Relaxed surfaces of CuO2Rb3F2 (Cmcm)

Miller indices refer to the conventional cell with roughly a = 4.3 Å, b = 27.0 Å, c = 5.4 Å. A slab's termination, or an adsorbate's site, needn't be the most stable one. Unless it was free, the lattice is the bulk crystal's, which may come from another functional.

A (010) slab (2 Cu, 4 F, 4 O and 6 Rb atoms), relaxed in r2SCAN+rVV10 with the first 4 atoms held:
16
Lattice="4.2747 0 0 0 5.4088 0 0 0 28.172" pbc="T T F"
Rb 0 1.352 12.956
Rb 2.137 4.057 14.15
F 2.137 1.352 14.878
F 0 4.057 15.864
Rb 0 4.057 8.084
O 2.137 2.724 9.233
O 2.137 5.389 9.233
Cu 2.137 1.352 10.42
Cu 2.137 4.057 10.476
O 2.137 0.017 11.663
O 2.137 2.688 11.663
Rb 0 1.352 16.524
Rb 2.137 4.057 17.946
F 2.137 1.352 18.463
F 0 4.057 19.654
Rb 0 1.352 20.092

A (010) slab (2 Cu, 4 F, 4 O and 6 Rb atoms), relaxed in r2SCAN+rVV10:
16
Lattice="4.2747 0 0 0 5.4088 0 0 0 28.1671" pbc="T T F"
Rb 0 4.057 8.1
F 0 1.352 8.665
F 2.137 4.057 9.658
Rb 2.137 1.352 10.302
Rb 0 4.057 11.627
O 2.137 2.713 12.868
O 2.137 5.4 12.868
Cu 2.137 1.352 14.064
Cu 2.137 4.057 14.103
O 2.137 0.009 15.299
O 2.137 2.696 15.299
Rb 0 1.352 16.54
Rb 2.137 4.057 17.865
F 2.137 1.352 18.509
F 0 4.057 19.502
Rb 0 1.352 20.068

A (170) slab (8 Cu, 16 F, 16 O and 24 Rb atoms), relaxed in r2SCAN+rVV10 with the first 32 atoms held:
64
Lattice="5.4088 0 0 0 20.129 0 0 0 26.2854" pbc="T T F"
O 2.714 16.139 10.81
O 5.4 16.139 10.81
F 4.057 10.814 11.284
Rb 4.057 13.689 11.282
F 4.057 5.209 11.445
Rb 4.057 8.083 11.443
Rb 4.057 2.473 11.601
Cu 1.352 16.94 11.7
Cu 4.057 16.963 11.726
Rb 1.352 11.301 11.825
Rb 1.352 5.692 11.982
F 1.352 8.566 11.98
Rb 1.352 0.086 12.143
F 1.352 2.96 12.142
O 0.009 17.765 12.616
O 2.695 17.765 12.616
O 2.714 12.962 13.669
O 5.4 12.962 13.669
F 4.057 7.637 14.143
Rb 4.057 10.511 14.142
F 4.057 2.031 14.305
Rb 4.057 4.905 14.303
Rb 4.057 19.425 14.461
Cu 1.352 13.763 14.56
Cu 4.057 13.786 14.586
Rb 1.352 8.124 14.684
Rb 1.352 2.515 14.842
F 1.352 5.389 14.84
Rb 1.352 17.037 15.003
F 1.352 19.912 15.002
O 0.009 14.587 15.476
O 2.695 14.587 15.476
O 2.708 19.172 8.243
O 5.405 19.172 8.243
Rb 4.057 16.868 8.369
F 4.057 13.995 8.488
Rb 4.057 11.335 8.573
Rb 4.057 5.868 8.712
F 4.057 8.465 8.702
Cu 4.057 0.001 8.976
Rb 1.352 14.437 8.953
Cu 1.352 20.109 8.955
Rb 1.352 8.834 9.136
F 1.352 11.606 9.124
F 1.352 5.99 9.202
Rb 1.352 3.186 9.372
O 0.005 0.962 9.73
O 2.699 0.962 9.73
O 2.71 9.635 16.555
O 5.404 9.635 16.555
Rb 4.057 7.411 16.914
Rb 4.057 1.763 17.15
F 4.057 4.608 17.084
F 4.057 19.12 17.161
Cu 1.352 10.597 17.309
Cu 4.057 10.617 17.33
Rb 4.057 16.289 17.333
F 1.352 2.132 17.583
Rb 1.352 4.73 17.573
Rb 1.352 19.391 17.712
F 1.352 16.731 17.798
Rb 1.352 13.858 17.916
O 0.004 11.554 18.043
O 2.701 11.554 18.043

A (130) slab (6 Cu, 12 F, 12 O and 18 Rb atoms), relaxed in r2SCAN+rVV10:
48
Lattice="5.4088 0 0 0 14.9147 0 0 0 27.4236" pbc="T T F"
F 4.057 10.893 8.138
Rb 1.352 11.688 8.127
Rb 1.352 3.287 9.11
Rb 4.057 8.527 9.123
F 1.352 9.038 9.533
O 0.004 13.838 9.509
O 2.7 13.838 9.509
Cu 1.352 0.074 9.826
Cu 4.057 0.089 9.823
O 0.002 1.263 10.166
O 2.702 1.263 10.166
F 4.057 5.77 10.162
Rb 1.352 6.575 10.657
Rb 4.057 11.771 10.706
Rb 4.057 3.362 11.471
F 1.352 4.051 11.705
F 4.057 9.031 11.863
Rb 1.352 9.803 12.116
Rb 1.352 1.324 12.79
Rb 4.057 6.626 13.009
F 1.352 7.248 13.304
O 2.714 11.937 13.296
O 5.399 11.937 13.296
Cu 1.352 13.062 13.702
Cu 4.057 13.092 13.722
F 4.057 3.991 14.119
O 0.01 14.217 14.127
O 2.695 14.217 14.127
Rb 1.352 4.614 14.415
Rb 4.057 9.915 14.634
Rb 4.057 1.436 15.308
F 1.352 2.208 15.56
F 4.057 7.188 15.719
Rb 1.352 7.877 15.953
Rb 1.352 14.383 16.718
Rb 4.057 4.664 16.767
F 1.352 5.469 17.262
O 2.707 9.976 17.258
O 5.406 9.976 17.258
Cu 1.352 11.15 17.601
Cu 4.057 11.166 17.597
F 4.057 2.202 17.89
O 2.709 12.316 17.914
O 5.404 12.316 17.914
Rb 1.352 2.712 18.3
Rb 4.057 7.952 18.314
F 1.352 0.346 19.286
Rb 4.057 14.466 19.297

A (150) slab (8 Cu, 16 F, 16 O and 24 Rb atoms), relaxed in r2SCAN+rVV10 with the first 24 atoms held:
64
Lattice="5.4088 0 0 0 17.1912 0 0 0 29.4512" pbc="T T F"
Rb 4.057 11.245 12.172
F 4.057 8.411 12.651
O 0.009 15.486 12.809
O 2.695 15.486 12.809
Rb 1.352 8.981 13.104
Rb 4.057 5.744 13.263
F 4.057 2.91 13.743
F 1.352 6.31 13.713
Rb 1.352 3.476 14.192
Rb 4.057 0.238 14.352
O 2.714 10.925 14.647
O 5.4 10.925 14.647
F 1.352 0.809 14.804
Rb 1.352 15.166 15.284
Cu 1.352 11.863 15.391
Cu 4.057 11.89 15.413
Rb 4.057 8.588 15.52
F 4.057 5.753 16
O 0.009 12.828 16.157
O 2.695 12.828 16.157
Rb 1.352 6.324 16.452
Rb 4.057 3.086 16.612
F 4.057 0.253 17.092
F 1.352 3.652 17.061
O 2.709 16.175 8.321
O 5.404 16.175 8.321
Rb 1.352 3.296 8.679
Cu 1.352 0.05 8.818
Cu 4.057 0.072 8.843
Rb 4.057 13.922 8.799
F 4.057 11.105 9.342
O 0.009 1.164 9.389
O 2.696 1.164 9.389
Rb 1.352 11.62 9.727
Rb 4.057 8.498 9.877
F 4.057 5.658 10.328
F 1.352 8.917 10.395
Rb 1.352 6.217 10.947
Rb 4.057 2.952 11.021
O 2.711 13.542 11.34
O 5.402 13.542 11.34
F 1.352 3.577 11.427
Rb 1.352 0.599 11.905
Cu 1.352 14.502 12.058
Cu 4.057 14.529 12.079
Rb 1.352 0.711 17.476
Rb 4.057 14.71 17.743
O 0.001 8.171 18.061
O 2.703 8.171 18.061
F 1.352 15.34 18.131
Cu 1.352 9.2 18.726
Cu 4.057 9.219 18.719
Rb 1.352 12.509 18.672
Rb 4.057 5.988 18.759
F 4.057 3.324 19.409
O 2.71 10.22 19.367
O 5.403 10.22 19.367
Rb 1.352 3.435 19.828
Rb 4.057 0.473 19.925
F 1.352 0.913 20.26
F 4.057 14.987 20.423
Rb 1.352 15.306 20.917
Rb 4.057 12.026 21.191
F 1.352 12.771 21.377
